Computed properties of Nb7S12 (C2/m)

The starting structure is a guess, made by putting other elements into another crystal's structure, and relaxing or resizing it with learned potentials.

The geometry is from r2SCAN+D3(BJ) (VASP, 450 eV cutoff) under symmetry constraints.

Computing times, on virtual CPUs of a shared Intel Xeon server
Method | k-points | One run
r2SCAN+D3(BJ) (VASP) | 7×7×3 | not given
r2SCAN+D3(BJ) (GPAW) | 7×7×3 | 8.4 min on 8 CPUs
PBEsol+DMFT (w2dynamics) | 8×8×4 | not given
One run is the wall time to compute the 19-atom cell from scratch, at fixed geometry with those k-points, plus any analysis of its bands, orbitals and charges, which differs between methods. DMFT's k-points and times are for primitive cells, which can have fewer atoms, and one run covers its bands and all the iterations of its loop.

The formation energy's elemental references include the S8 molecule. The density of states is a broadened average over interpolated bands, and can be 20% or more from the value at the Fermi level itself. The k-mesh alone can make changes of about 3% in the density of states, so its trend here is hardly resolved.

Property | r2SCAN+D3(BJ)
Formation energy (eV/atom) | −1.352
Volume per atom (Å³) | 18.49
Density of states within 0.4 eV of E_F (states/eV per atom) | 0.52

It has no band gap in r2SCAN+D3(BJ), and the states at the Fermi level are mainly Nb d. Dynamical mean-field theory (PBEsol+DMFT in w2dynamics; U = 3 eV and J = 0.48 eV on Nb d; a static U of 3 eV on S p) describes the paramagnet at 600 K. Such results depend on U and J, and some true Mott insulators stay metals. The paramagnet is a metal whose quasiparticles are damped, so its mass enhancement is rough. It has a mass enhancement of 1.5 and unscreened d moments of up to 0.8 μB.

Monoclinic, C2/m (No. 12), with a = 5.747 Å, b = 9.955 Å, c = 12.430 Å, β = 98.9°
S 4i (0.208, 0, 0.6209), 4i (0.705, 0, 0.1229), 8j (0.209, 0.168, 0.1229), 8j (0.294, 0.167, 0.3790)
Nb 2a (0, 0, 0), 4i (0.085, 0, 0.2535), 8j (0.084, 1/3, 0.2527)